Relaxed crystal structures

CsTeF7 (Cmcm), relaxed in PBE:
{"group": "Cmcm", "cell": {"a": 8.452, "b": 12.622, "c": 10.133}, "sites": [["Cs", "4c", 0, 0.8036, 0.25], ["Te", "4c", 0, 0.1943, 0.25], ["F", "4c", 0, 0.0396, 0.25], ["F", "8g", 0.2196, 0.1461, 0.25], ["F", "8g", 0.1356, 0.3191, 0.25], ["F", "8f", 0, 0.1939, 0.0636]]}
